Relaxed surfaces of Sc4C2S (R-3m)

Miller indices refer to the conventional cell with roughly a = 3.4 Å, c = 33.1 Å. A slab's termination, or an adsorbate's site, needn't be the most stable one. Unless it was free, the lattice is the bulk crystal's, which may come from another functional.

A (0001) slab (2 C, 1 S and 4 Sc atoms), relaxed in r2SCAN+rVV10:
7
Lattice="3.4025 0 0 -1.7013 2.9467 0 0 0 23.1577" pbc="T T F"
Sc 0 0 7.524
C 1.701 0.982 8.566
Sc 0 1.964 9.915
S 0 0 11.579
Sc 1.701 0.982 13.243
C 0 1.964 14.591
Sc 0 0 15.634

A (01-18) slab (10 C, 5 S and 20 Sc atoms, net moment 1.3 μB), relaxed in r2SCAN+rVV10:
35
Lattice="3.4025 0 0 0 13.8437 0 0 0 24.9189" pbc="T T F"
S 1.701 5.551 7.348
Sc 0 3.518 7.537
Sc 0 0.482 7.731
C 1.701 1.98 7.655
Sc 0 10.489 7.723
Sc 0 7.467 7.848
C 1.701 9.107 7.858
Sc 1.701 1.856 9.907
C 0 0.247 9.968
S 0 3.843 10.015
C 0 7.352 10.102
Sc 1.701 8.889 10.061
Sc 1.701 12.564 10.103
Sc 1.701 5.774 10.18
Sc 0 0.168 12.293
Sc 0 7.206 12.397
C 1.701 12.415 12.399
S 1.701 2.136 12.459
C 1.701 5.701 12.52
Sc 0 10.909 12.522
Sc 0 4.103 12.626
Sc 1.701 12.341 14.739
Sc 1.701 5.552 14.816
C 0 10.763 14.817
S 0 0.429 14.904
Sc 1.701 9.226 14.858
Sc 1.701 2.415 15.012
C 0 4.025 14.951
C 1.701 9.009 17.061
Sc 0 10.649 17.071
Sc 0 3.79 17.188
Sc 0 7.627 17.196
C 1.701 2.292 17.264
Sc 0 0.754 17.382
S 1.701 12.564 17.571

A (01-15) slab (8 C, 4 S and 16 Sc atoms, net moment 1.2 μB), relaxed in r2SCAN+rVV10:
28
Lattice="3.4025 0 0 1.7013 12.4105 0 0 0 25.1629" pbc="T T F"
Sc 3.403 3.735 7.755
C 1.701 2.414 8.085
S 3.403 11.264 8.256
Sc 3.403 0.805 8.398
Sc 1.701 9.315 8.825
C 3.403 7.857 9.246
Sc 1.701 6.371 9.564
Sc 1.701 2.642 10.3
C 3.403 1.15 10.624
Sc 3.403 12.029 11.01
S 1.701 10.102 11.206
Sc 3.403 8.141 11.463
C 1.701 6.582 11.861
Sc 3.403 5.13 12.255
Sc 3.403 1.45 12.908
C 3.403 12.409 13.302
Sc 1.701 10.849 13.699
S 3.403 8.888 13.957
Sc 1.701 6.962 14.152
C 3.403 5.43 14.539
Sc 1.701 3.938 14.863
Sc 1.701 0.21 15.599
C 1.701 11.133 15.917
Sc 3.403 9.676 16.338
Sc 3.403 5.775 16.765
S 1.701 7.727 16.907
C 1.701 4.166 17.078
Sc 3.403 2.845 17.408

A (0 1 -1 11) slab (10 C, 5 S and 20 Sc atoms, net moment 1.9 μB), relaxed in r2SCAN+rVV10:
35
Lattice="3.4025 0 0 1.7013 15.7047 0 0 0 24.858" pbc="T T F"
Sc 1.701 6.263 7.51
C 3.403 7.697 7.647
Sc 1.701 9.259 7.799
S 3.403 11.262 7.896
Sc 1.701 13.079 8.685
C 3.403 14.693 8.937
Sc 3.403 0.38 9.011
Sc 3.403 4.068 9.614
C 1.701 5.58 9.642
Sc 3.403 7.209 9.878
S 1.701 9.153 10.28
Sc 3.403 11.042 10.736
C 1.701 12.613 10.899
Sc 3.403 14.143 11.078
Sc 1.701 2.041 11.714
C 3.403 3.572 11.817
Sc 1.701 5.158 11.976
S 3.403 7.083 12.429
Sc 1.701 9.008 12.882
C 3.403 10.594 13.041
Sc 1.701 12.125 13.144
Sc 3.403 0.023 13.78
C 1.701 1.552 13.959
Sc 3.403 3.123 14.122
S 1.701 5.012 14.578
Sc 3.403 6.957 14.98
C 1.701 8.585 15.216
Sc 3.403 10.098 15.244
Sc 3.403 13.786 15.847
C 1.701 15.177 15.921
Sc 1.701 1.087 16.173
S 3.403 2.903 16.962
Sc 1.701 4.906 17.059
C 3.403 6.468 17.211
Sc 1.701 7.902 17.348

A (02-27) slab (16 C, 8 S and 32 Sc atoms, net moment 2.3 μB), relaxed in r2SCAN+rVV10:
56
Lattice="3.4025 0 0 1.7013 23.8093 0 0 0 28.0316" pbc="T T F"
Sc 3.403 4.034 8.526
C 1.701 2.775 8.873
Sc 3.403 15.771 9.07
Sc 3.403 1.153 9.298
S 3.403 23.029 9.252
C 1.701 14.473 9.47
S 1.701 10.949 9.853
Sc 3.403 12.894 9.883
Sc 1.701 21.143 9.961
C 3.403 19.729 10.485
Sc 3.403 9.078 10.562
Sc 1.701 18.279 10.915
Sc 1.701 3.068 11.098
C 1.701 7.658 11.083
C 3.403 1.619 11.483
Sc 3.403 6.213 11.488
Sc 1.701 14.827 11.675
Sc 1.701 0.139 11.987
C 3.403 13.366 12.086
S 1.701 22.065 12.297
Sc 1.701 11.875 12.572
Sc 3.403 20.159 12.686
S 3.403 9.992 12.896
C 1.701 18.643 13.19
Sc 1.701 8.082 13.286
Sc 3.403 17.231 13.677
Sc 3.403 2.071 13.779
C 3.403 6.563 13.781
C 1.701 0.662 14.251
Sc 1.701 5.154 14.252
Sc 3.403 13.803 14.355
Sc 1.701 22.952 14.746
C 1.701 12.391 14.841
S 3.403 21.042 15.136
Sc 3.403 10.875 15.345
Sc 1.701 19.159 15.459
S 1.701 8.969 15.735
C 3.403 17.668 15.945
Sc 3.403 7.086 16.045
Sc 1.701 16.207 16.357
Sc 1.701 1.012 16.544
C 1.701 5.605 16.548
Sc 3.403 4.156 16.934
C 1.701 23.375 16.948
Sc 1.701 12.754 17.117
C 3.403 11.305 17.547
Sc 3.403 21.956 17.47
Sc 1.701 9.891 18.07
Sc 3.403 18.14 18.149
S 1.701 20.084 18.178
C 1.701 16.561 18.562
Sc 1.701 6.072 18.733
S 3.403 8.005 18.779
Sc 3.403 15.263 18.962
C 3.403 4.45 19.158
Sc 1.701 3.19 19.506

A (0 1 -1 29) slab (20 C, 10 S and 40 Sc atoms, net moment 5.3 μB), relaxed in r2SCAN+rVV10 with the first 30 atoms held:
70
Lattice="3.4025 0 0 1.7013 30.68 0 0 0 28.04" pbc="T T F"
Sc 3.403 0.225 11.829
Sc 1.701 22.444 11.833
C 1.701 18.371 12.23
Sc 1.701 5.687 12.257
S 1.701 9.967 12.378
C 1.701 1.562 12.526
Sc 1.701 14.247 12.499
Sc 3.403 19.708 12.927
Sc 3.403 28.17 12.923
C 3.403 15.635 13.325
Sc 3.403 2.951 13.352
S 3.403 7.231 13.473
Sc 3.403 11.511 13.593
C 1.701 29.506 13.62
Sc 1.701 16.972 14.022
Sc 1.701 25.434 14.018
Sc 1.701 0.215 14.447
C 1.701 12.899 14.42
S 1.701 4.495 14.567
Sc 1.701 8.775 14.688
C 3.403 26.771 14.715
Sc 3.403 14.236 15.117
Sc 3.403 22.698 15.113
C 3.403 10.164 15.514
Sc 1.701 28.159 15.541
S 3.403 1.759 15.662
Sc 3.403 6.039 15.783
C 1.701 24.035 15.81
Sc 1.701 11.5 16.211
Sc 1.701 19.962 16.207
Sc 3.403 11.26 7.556
C 1.701 12.477 8.293
Sc 1.701 8.471 8.577
Sc 3.403 13.851 9.082
S 3.403 18.449 9.065
C 3.403 9.761 9.24
Sc 3.403 22.425 9.325
Sc 3.403 5.718 9.665
Sc 1.701 11.157 10.126
S 1.701 15.481 10.081
C 1.701 23.822 10.079
C 1.701 7.031 10.308
Sc 1.701 19.683 10.294
Sc 3.403 25.07 10.739
Sc 1.701 2.949 10.75
Sc 3.403 8.426 11.183
C 3.403 21.185 11.164
S 3.403 12.712 11.306
Sc 3.403 17.026 11.281
C 3.403 4.294 11.39
C 1.701 7.432 16.65
S 3.403 29.694 16.734
Sc 3.403 25.38 16.759
Sc 1.701 3.3 16.857
C 3.403 21.221 16.876
Sc 3.403 8.776 17.29
Sc 3.403 17.336 17.302
C 3.403 4.695 17.732
Sc 1.701 22.723 17.746
Sc 3.403 0.569 17.914
C 1.701 18.584 17.961
S 1.701 26.925 17.959
Sc 1.701 6.007 18.375
Sc 3.403 19.981 18.715
C 1.701 1.965 18.8
S 3.403 23.957 18.975
Sc 3.403 28.555 18.958
Sc 3.403 3.255 19.463
C 1.701 29.928 19.747
Sc 1.701 0.466 20.484

A (01-12) slab (8 C, 4 S and 16 Sc atoms, net moment 1.1 μB), relaxed in r2SCAN+rVV10:
28
Lattice="3.4025 0 0 0 11.5655 0 0 0 28.0166" pbc="T T F"
Sc 0 4.692 8.444
C 1.701 3.448 8.843
Sc 0 1.85 9.357
S 1.701 11.485 9.436
Sc 0 9.669 10.28
C 1.701 8.295 10.902
Sc 1.701 3.845 11.05
Sc 0 6.888 11.418
C 0 2.432 11.51
Sc 1.701 0.993 12.11
S 0 10.722 12.554
Sc 1.701 8.868 13.077
C 0 7.394 13.681
Sc 0 3.034 13.772
Sc 1.701 6.029 14.244
C 1.701 1.669 14.335
Sc 0 0.195 14.94
S 1.701 9.906 15.462
Sc 0 8.07 15.907
C 1.701 6.631 16.507
Sc 1.701 2.175 16.599
Sc 0 5.218 16.966
C 0 0.768 17.114
Sc 1.701 10.96 17.736
S 0 9.144 18.581
Sc 1.701 7.213 18.66
C 0 5.615 19.173
Sc 1.701 4.371 19.572

A (10-11) slab (8 C, 4 S and 16 Sc atoms, net moment 2.9 μB), relaxed in r2SCAN+rVV10 with the first 16 atoms held:
28
Lattice="3.4025 0 0 -1.7013 11.4397 0 0 0 30.2879" pbc="T T F"
Sc 1.701 10.081 11.865
Sc 1.701 2.118 12.551
C 0 8.887 12.954
Sc 0 4.62 13.322
S 0 0.506 13.676
Sc 1.701 7.832 14.031
C 1.701 3.564 14.398
Sc 0 10.334 14.801
Sc 0 2.371 15.487
C 1.701 9.14 15.89
Sc 1.701 4.873 16.257
S 1.701 0.759 16.612
Sc 0 8.085 16.966
C 0 3.817 17.334
Sc 1.701 10.587 17.737
Sc 1.701 2.624 18.423
Sc 0 4.055 7.678
C 1.701 3.129 8.604
Sc 0 1.871 9.696
Sc 1.701 4.393 10.438
S 1.701 0.108 10.5
C 0 3.292 11.45
C 0 9.413 18.837
S 0 1.157 19.788
Sc 1.701 8.312 19.85
Sc 0 10.834 20.591
C 1.701 9.576 21.684
Sc 0 8.65 22.61

A (10-17) slab (10 C, 5 S and 20 Sc atoms, net moment 3.2 μB), relaxed in r2SCAN+rVV10 with the first 22 atoms held:
35
Lattice="3.4025 0 0 -1.7013 13.3107 0 0 0 31.781" pbc="T T F"
S 1.701 1.522 12.106
Sc 0 6.579 12.496
C 1.701 11.769 12.807
Sc 1.701 3.994 12.909
Sc 0 0.572 13.826
C 1.701 6.107 13.928
Sc 0 11.297 14.239
S 0 3.044 14.629
Sc 1.701 8.102 15.019
C 0 13.292 15.33
Sc 0 5.516 15.432
Sc 1.701 2.094 16.349
C 0 7.63 16.451
Sc 1.701 12.82 16.762
S 1.701 4.566 17.152
Sc 0 9.624 17.542
C 0 1.503 17.853
Sc 1.701 7.038 17.955
Sc 0 3.616 18.872
C 1.701 9.152 18.974
Sc 1.701 1.031 19.285
S 0 6.088 19.675
Sc 0 3.397 7.618
C 1.701 3.004 8.856
S 1.701 12.973 9.573
Sc 1.701 4.889 9.979
Sc 0 2.035 10.233
Sc 0 12.305 11.319
C 0 4.662 11.421
Sc 0 8.614 20.288
C 1.701 3.028 20.367
Sc 1.701 5.085 21.354
Sc 0 2.493 21.764
C 0 4.432 22.868
Sc 1.701 4.029 24.115

A (02-21) slab (14 C, 7 S and 28 Sc atoms, net moment 1.3 μB), relaxed in r2SCAN+rVV10 with the first 24 atoms held:
49
Lattice="3.4025 0 0 -1.7013 22.8161 0 0 0 27.7922" pbc="T T F"
Sc 0 7.093 11.51
S 0 11.218 11.688
Sc 0 15.343 11.866
C 0 19.622 12.05
Sc 1.701 1.489 12.252
Sc 1.701 9.475 12.596
C 1.701 14.158 12.798
Sc 1.701 18.437 12.982
S 1.701 22.562 13.16
Sc 0 3.871 13.338
C 0 8.151 13.522
Sc 0 12.834 13.724
Sc 0 20.82 14.068
C 1.701 2.686 14.27
Sc 1.701 6.966 14.454
S 1.701 11.091 14.632
Sc 1.701 15.216 14.81
C 1.701 19.496 14.994
Sc 0 1.362 15.196
Sc 0 9.348 15.54
C 0 14.031 15.742
Sc 0 18.311 15.926
S 0 22.436 16.104
Sc 1.701 3.744 16.282
Sc 0 4.148 7.786
C 1.701 3.075 8.513
S 1.701 11.133 8.655
Sc 1.701 15.412 9.068
Sc 0 1.628 9.407
Sc 0 9.61 9.701
C 0 14.407 9.858
S 0 22.583 9.979
Sc 1.701 4.029 10.544
Sc 1.701 12.825 10.546
C 1.701 8.325 10.737
Sc 1.701 20.905 11.2
C 0 2.75 11.337
C 1.701 8.09 16.466
Sc 1.701 12.76 16.603
Sc 1.701 20.688 16.972
C 0 2.433 17.165
Sc 0 6.81 17.261
S 0 11.071 17.816
C 0 19.311 17.907
Sc 1.701 1.332 18.001
Sc 1.701 9.207 18.395
Sc 1.701 18.284 18.717
C 0 7.763 19.284
Sc 1.701 6.68 20.011

A (10-14) slab (12 C, 6 S and 24 Sc atoms, net moment 0.3 μB), relaxed in r2SCAN+rVV10:
42
Lattice="3.4025 0 0 0 12.0557 0 0 0 31.5201" pbc="T T F"
Sc 0 9.828 7.678
Sc 0 4.365 7.772
S 0 0.042 8.536
C 1.701 3.564 8.789
C 1.701 9.088 8.807
Sc 0 2.348 9.974
Sc 0 8.214 10.127
Sc 1.701 10.92 10.174
Sc 1.701 5.033 10.451
S 1.701 1.067 11.469
C 0 4.154 11.622
C 0 9.954 11.552
Sc 1.701 9.168 12.831
Sc 1.701 3.241 12.919
Sc 0 11.783 12.999
Sc 0 5.881 13.113
C 1.701 10.872 14.327
S 0 1.935 14.355
C 1.701 5.091 14.39
Sc 0 10.077 15.618
Sc 0 4.173 15.714
Sc 1.701 0.629 15.806
Sc 1.701 6.78 15.902
C 0 11.766 17.13
S 1.701 2.866 17.165
C 0 5.985 17.193
Sc 1.701 10.976 18.407
Sc 1.701 5.074 18.521
Sc 0 1.56 18.601
Sc 0 7.689 18.689
C 1.701 0.647 19.898
C 1.701 6.904 19.968
S 0 3.734 20.052
Sc 0 11.824 21.069
Sc 0 5.938 21.346
Sc 1.701 8.643 21.393
Sc 1.701 2.453 21.546
C 0 1.238 22.731
C 0 7.769 22.714
S 1.701 4.759 22.984
Sc 1.701 0.436 23.748
Sc 1.701 7.029 23.842
